Relaxed structures from a DFT study of CH3N(CH2)CH3 adsorbed on Al/Co-terminated CoAl(110)

They can include metastable forms and reference structures, such as a clean host or a free molecule. Learned potentials proposed many of the starting structures, and made any amorphous part.

A slab (Al32C3Co32H8N), relaxed in rev-vdW-DF2 with the first 32 atoms held:
76
Lattice="9.8332 0 0 -3.2777 9.2708 0 0 0 22.5" pbc="T T F"
Al 0 0 6
Co 2.458 0 6
Al 4.917 0 6
Co 7.375 0 6
Co -0.819 2.318 6
Al 1.639 2.318 6
Co 4.097 2.318 6
Al 6.555 2.318 6
Al -1.639 4.635 6
Co 0.819 4.635 6
Al 3.278 4.635 6
Co 5.736 4.635 6
Co -2.458 6.953 6
Al 0 6.953 6
Co 2.458 6.953 6
Al 4.917 6.953 6
Co 0.819 1.159 8.007
Al 3.278 1.159 8.007
Co 5.736 1.159 8.007
Al 8.194 1.159 8.007
Al 0 3.477 8.007
Co 2.458 3.477 8.007
Al 4.917 3.477 8.007
Co 7.375 3.477 8.007
Co -0.819 5.794 8.007
Al 1.639 5.794 8.007
Co 4.097 5.794 8.007
Al 6.555 5.794 8.007
Al -1.639 8.112 8.007
Co 0.819 8.112 8.007
Al 3.278 8.112 8.007
Co 5.736 8.112 8.007
Al 0.003 0.002 9.997
Co 7.362 0.012 9.998
Al 1.623 2.329 10.016
Co 4.118 2.293 10.019
Co 9.002 2.322 9.991
Al -1.639 4.638 10.011
Co 0.815 4.644 9.995
Al 3.276 4.634 10.001
Co 5.74 4.63 9.989
Al 4.93 6.943 10.011
Co -2.45 6.953 9.994
Co 2.444 6.956 9.994
Co -0.809 9.269 10.005
Al 1.642 9.27 10.043
Al 6.553 2.311 10.063
Al 0.005 6.963 10.052
Co 0.787 1.136 11.931
Co 2.47 3.506 11.931
Co 4.087 5.768 11.932
Co 5.758 8.14 11.922
Al 3.177 1.21 12.046
Co 7.393 3.517 11.956
Co -0.841 5.772 11.953
Al 3.356 8.051 11.994
Al 8.197 1.176 12.084
Al 0.019 3.467 12.144
Al 4.921 3.498 12.069
Al 1.627 5.793 12.124
Al 6.535 5.818 12.146
Al -1.638 8.104 12.116
Co 0.891 8.179 12.073
Co 5.7 1.115 12.21
C 4.354 0.217 13.734
H 1.036 8.388 13.997
H 3.495 0.697 14.247
N 5.602 0.849 14.201
H 3.332 8.252 14.438
H 4.59 2.679 14.583
H 7.496 0.407 15.032
C 5.371 2.053 15.035
C 3.223 9.218 14.951
H 6.303 2.631 15.091
H 5.051 1.75 16.048
H 2.808 9.04 15.959

A slab (Al32C3Co32H8N), relaxed in rev-vdW-DF2 with the first 32 atoms held:
76
Lattice="9.8332 0 0 -3.2777 9.2708 0 0 0 22.5" pbc="T T F"
Al 0 0 6
Co 2.458 0 6
Al 4.917 0 6
Co 7.375 0 6
Co -0.819 2.318 6
Al 1.639 2.318 6
Co 4.097 2.318 6
Al 6.555 2.318 6
Al -1.639 4.635 6
Co 0.819 4.635 6
Al 3.278 4.635 6
Co 5.736 4.635 6
Co -2.458 6.953 6
Al 0 6.953 6
Co 2.458 6.953 6
Al 4.917 6.953 6
Co 0.819 1.159 8.007
Al 3.278 1.159 8.007
Co 5.736 1.159 8.007
Al 8.194 1.159 8.007
Al 0 3.477 8.007
Co 2.458 3.477 8.007
Al 4.917 3.477 8.007
Co 7.375 3.477 8.007
Co -0.819 5.794 8.007
Al 1.639 5.794 8.007
Co 4.097 5.794 8.007
Al 6.555 5.794 8.007
Al -1.639 8.112 8.007
Co 0.819 8.112 8.007
Al 3.278 8.112 8.007
Co 5.736 8.112 8.007
Co 2.471 0 9.997
Al 4.926 0.012 10.049
Co 7.387 0.017 10.016
Al 1.638 2.321 9.989
Co 4.098 2.311 9.989
Al 6.552 2.315 10.02
Co 8.994 2.302 10.03
Co 0.811 4.641 9.992
Al 3.264 4.644 10.019
Co 5.743 4.631 9.997
Al 8.189 4.625 10.049
Co -2.451 6.942 9.994
Al 0 6.957 10.012
Co 2.452 6.961 9.993
Al 4.914 6.952 9.986
Al -3.265 9.263 10.027
Co 0.879 1.197 11.917
Co 2.41 3.448 11.932
Co 4.11 5.85 11.929
Co 5.722 8.042 11.911
Co 7.29 3.405 12.037
Al 4.806 3.547 12.04
Co -0.801 5.827 11.951
Co 0.804 8.095 11.956
Al 3.325 1.157 12.142
Co 5.813 1.301 12.054
Al -0.031 3.491 12.077
Al 1.661 5.784 12.138
Al 6.571 5.768 12.13
Al -1.662 8.133 12.131
Al 3.254 8.15 12.08
Al 8.319 1.05 12.3
C 6.694 2.158 13.698
H 7.073 3.273 13.741
N 7.835 1.361 14.296
H 5.865 2.215 14.43
H 3.298 8.944 14.518
H -0.741 3.042 14.61
C 7.342 0.218 15.086
C 8.735 2.157 15.155
H 4.899 8.813 15.315
H -0.229 1.543 15.431
H 6.884 0.581 16.024
H 8.203 2.486 16.065

A slab (Al32C3Co32H8N), relaxed in rev-vdW-DF2 with the first 32 atoms held:
76
Lattice="9.8332 0 0 -3.2777 9.2708 0 0 0 22.5" pbc="T T F"
Al 0 0 6
Co 2.458 0 6
Al 4.917 0 6
Co 7.375 0 6
Co -0.819 2.318 6
Al 1.639 2.318 6
Co 4.097 2.318 6
Al 6.555 2.318 6
Al -1.639 4.635 6
Co 0.819 4.635 6
Al 3.278 4.635 6
Co 5.736 4.635 6
Co -2.458 6.953 6
Al 0 6.953 6
Co 2.458 6.953 6
Al 4.917 6.953 6
Co 0.819 1.159 8.007
Al 3.278 1.159 8.007
Co 5.736 1.159 8.007
Al 8.194 1.159 8.007
Al 0 3.477 8.007
Co 2.458 3.477 8.007
Al 4.917 3.477 8.007
Co 7.375 3.477 8.007
Co -0.819 5.794 8.007
Al 1.639 5.794 8.007
Co 4.097 5.794 8.007
Al 6.555 5.794 8.007
Al -1.639 8.112 8.007
Co 0.819 8.112 8.007
Al 3.278 8.112 8.007
Co 5.736 8.112 8.007
Al 0.001 0 9.999
Co 7.361 0.013 10.001
Al 1.627 2.324 10.016
Co 4.115 2.307 10
Co 9.005 2.322 9.991
Al -1.637 4.638 10.012
Co 0.817 4.641 9.997
Al 3.277 4.636 10.001
Co 5.742 4.629 9.991
Al 4.927 6.944 10.016
Co -2.451 6.952 9.996
Co 2.443 6.957 9.988
Co -0.811 9.259 9.987
Al 4.92 0.003 10.061
Al 6.553 2.313 10.067
Al 0.004 6.958 10.06
Co 0.791 1.129 11.93
Co 2.479 3.506 11.931
Co 4.083 5.756 11.931
Co 5.764 8.142 11.929
Al 3.193 1.193 12.015
Co 7.405 3.518 11.959
Co -0.839 5.765 11.958
Al 3.343 8.044 12.012
Al 8.187 1.182 12.093
Al 0.029 3.461 12.143
Al 4.942 3.474 12.089
Al 1.62 5.807 12.129
Al 6.533 5.816 12.142
Al -1.615 8.097 12.127
Co 0.889 8.203 12.118
Co 5.697 1.095 12.168
C 1.175 8.778 14.03
N 5.397 0.68 14.181
H 3.816 2.079 14.505
H 3.817 8.684 14.473
H 0.222 9.042 14.515
H 1.59 7.917 14.577
C 6.604 0.278 14.944
H 7.32 1.112 14.966
C 4.764 1.77 14.967
H 5.44 2.637 14.996
H 6.316 0.005 15.976
H 4.563 1.418 15.996

A slab (Al32C3Co32H8N), relaxed in rev-vdW-DF2 with the first 32 atoms held:
76
Lattice="9.8332 0 0 -3.2777 9.2708 0 0 0 22.5" pbc="T T F"
Al 0 0 6
Co 2.458 0 6
Al 4.917 0 6
Co 7.375 0 6
Co -0.819 2.318 6
Al 1.639 2.318 6
Co 4.097 2.318 6
Al 6.555 2.318 6
Al -1.639 4.635 6
Co 0.819 4.635 6
Al 3.278 4.635 6
Co 5.736 4.635 6
Co -2.458 6.953 6
Al 0 6.953 6
Co 2.458 6.953 6
Al 4.917 6.953 6
Co 0.819 1.159 8.007
Al 3.278 1.159 8.007
Co 5.736 1.159 8.007
Al 8.194 1.159 8.007
Al 0 3.477 8.007
Co 2.458 3.477 8.007
Al 4.917 3.477 8.007
Co 7.375 3.477 8.007
Co -0.819 5.794 8.007
Al 1.639 5.794 8.007
Co 4.097 5.794 8.007
Al 6.555 5.794 8.007
Al -1.639 8.112 8.007
Co 0.819 8.112 8.007
Al 3.278 8.112 8.007
Co 5.736 8.112 8.007
Co 2.46 0.002 9.992
Al 4.923 0.007 10.006
Co 7.379 0.002 9.994
Al 1.636 2.315 10.001
Co 4.097 2.319 9.989
Al 6.55 2.315 10.009
Co 9.007 2.314 9.99
Al -1.638 4.635 10.037
Al 3.279 4.639 10.015
Co 5.737 4.634 9.994
Co 0.823 4.653 10.02
Co -2.443 6.938 10.003
Co 2.446 6.947 10.022
Al 4.917 6.955 10.01
Al -3.276 9.268 10.018
Al -0.001 6.947 10.051
Co 0.816 1.172 11.941
Co 5.734 1.172 11.94
Co 7.339 3.447 11.934
Co 2.434 3.476 11.907
Co 4.091 5.809 11.931
Co 5.738 8.108 11.937
Co 0.83 8.162 11.922
Al 3.273 1.183 12.13
Al 8.193 1.15 12.146
Al -0.017 3.469 12.053
Al 4.889 3.483 12.132
Co -0.845 5.796 12.065
Al 6.536 5.79 12.12
Al -1.647 8.132 12.095
Al 3.293 8.128 12.11
Al 1.643 5.79 12.323
C -0.347 5.502 14.01
N 1.108 5.798 14.32
H 0.795 7.892 14.307
H -0.578 4.509 14.426
H -0.978 6.219 14.559
H 1.644 3.784 14.682
C 1.254 7.12 14.954
H 2.32 7.361 15.073
C 1.727 4.765 15.174
H 2.794 4.996 15.304
H 0.752 7.13 15.938
H 1.224 4.73 16.157

A slab (Al32C3Co32H8N), relaxed in rev-vdW-DF2 with the first 32 atoms held:
76
Lattice="9.8332 0 0 -3.2777 9.2708 0 0 0 22.5" pbc="T T F"
Al 0 0 6
Co 2.458 0 6
Al 4.917 0 6
Co 7.375 0 6
Co -0.819 2.318 6
Al 1.639 2.318 6
Co 4.097 2.318 6
Al 6.555 2.318 6
Al -1.639 4.635 6
Co 0.819 4.635 6
Al 3.278 4.635 6
Co 5.736 4.635 6
Co -2.458 6.953 6
Al 0 6.953 6
Co 2.458 6.953 6
Al 4.917 6.953 6
Co 0.819 1.159 8.007
Al 3.278 1.159 8.007
Co 5.736 1.159 8.007
Al 8.194 1.159 8.007
Al 0 3.477 8.007
Co 2.458 3.477 8.007
Al 4.917 3.477 8.007
Co 7.375 3.477 8.007
Co -0.819 5.794 8.007
Al 1.639 5.794 8.007
Co 4.097 5.794 8.007
Al 6.555 5.794 8.007
Al -1.639 8.112 8.007
Co 0.819 8.112 8.007
Al 3.278 8.112 8.007
Co 5.736 8.112 8.007
Co 2.444 0.004 9.987
Co 7.383 0 9.996
Co -0.81 2.305 9.987
Co 4.083 2.33 10
Al 6.557 2.318 10
Co 0.837 4.625 10
Co 5.728 4.639 9.991
Al 8.183 4.642 10.016
Co 2.465 6.947 9.991
Co -2.461 6.96 9.997
Al 0 6.954 10
Al 4.919 6.956 10.012
Al 1.649 9.262 10.016
Al 0.004 0.005 10.06
Al 1.642 2.321 10.061
Al 3.275 4.631 10.066
Co 5.763 1.188 11.93
Co 7.346 3.448 11.93
Co -0.799 5.826 11.931
Co 0.804 8.074 11.93
Al 3.343 1.091 12.013
Al -0.084 3.513 12.015
Co 4.128 5.836 11.959
Co 5.717 8.083 11.959
Al 8.217 1.145 12.129
Co 0.888 1.252 12.12
Al 4.91 3.5 12.091
Al 1.665 5.793 12.09
Al 6.584 5.779 12.142
Al -1.658 8.127 12.129
Al 3.255 8.134 12.142
Co 2.419 3.415 12.168
C 1.235 1.786 14.035
N 2.126 2.999 14.181
H 3.883 1.819 14.482
H 0.281 1.994 14.544
H 0.48 4.324 14.494
H 1.706 0.94 14.559
C 3.349 2.658 14.951
H 4.022 3.528 14.975
C 1.442 4.063 14.958
H 2.074 4.962 14.981
H 3.07 2.373 15.982
H 1.257 3.709 15.989
